Relaxed point defects in TeSr5Se4 (R-3m)

Each is one defect in a periodic cell, named by the atoms that it adds and removes. Nearby atoms may have rearranged, and its site needn't be the most stable one. Unless it was free, the lattice is the bulk crystal's, which may come from another functional.

One Se vacancy (Se27Sr35Te7), relaxed in r2SCAN+rVV10:
69
Lattice="8.9412 7.7433 0 -20.1177 -3.8717 0 0 -2.5811 18.2912" pbc="T T T"
Te -13.412 0 0
Te -8.941 -0.01 0.007
Te -4.462 0.005 0.007
Te 0.001 0.003 -0.001
Te -6.715 3.876 0.007
Te -2.233 3.87 0
Te 2.232 3.871 0
Sr -17.886 -2.579 2.023
Sr -13.407 -2.582 2.015
Sr -11.178 1.296 2.015
Sr -6.706 1.29 2.016
Sr -2.232 1.292 2.023
Sr -0.001 5.158 2.023
Sr 4.468 5.158 2.015
Se -15.644 -1.292 3.795
Se -11.177 -1.286 3.795
Se -6.705 -1.289 3.795
Se -8.939 2.58 3.795
Se -4.472 2.58 3.795
Se 6.702 6.451 3.795
Sr -13.412 0 5.577
Sr -8.94 -0.001 5.578
Sr -4.471 0.001 5.578
Sr 0 0.003 5.573
Sr -6.706 3.871 5.578
Sr -2.232 3.87 5.573
Sr 2.233 3.87 5.574
Se -13.403 -2.585 7.356
Se -8.941 -2.582 7.359
Se -11.178 1.3 7.355
Se -6.706 1.29 7.363
Se -2.235 1.291 7.358
Se 2.235 1.291 7.359
Se 4.463 5.157 7.355
Sr -15.646 -1.292 9.144
Sr -11.175 -1.289 9.144
Sr -6.706 -1.29 9.145
Sr -2.237 -1.291 9.144
Sr -8.941 2.581 9.145
Sr -4.47 2.581 9.145
Sr 0 2.581 9.143
Se -15.647 -3.872 10.927
Se -13.412 0 10.926
Se -8.942 0 10.927
Se -4.471 0 10.927
Se -0.001 -0.001 10.927
Se -2.235 3.873 10.926
Se 2.236 3.871 10.926
Sr -13.411 -2.581 12.711
Sr -8.941 -2.581 12.711
Sr -4.471 -2.581 12.711
Sr -11.177 1.291 12.712
Sr -6.706 1.29 12.712
Sr -2.235 1.291 12.711
Sr 2.236 1.29 12.711
Se -17.882 -5.164 14.495
Se -11.176 -1.292 14.495
Se -6.706 -1.291 14.496
Se -2.237 -1.29 14.495
Se -4.472 2.581 14.496
Se 0.002 2.582 14.495
Se 4.471 2.582 14.495
Sr -15.649 -3.871 16.277
Sr -11.176 -3.873 16.277
Sr -8.942 -0.002 16.279
Sr -4.472 0.002 16.279
Sr 0 0 16.275
Sr 2.238 3.872 16.279
Sr 6.707 3.873 16.277
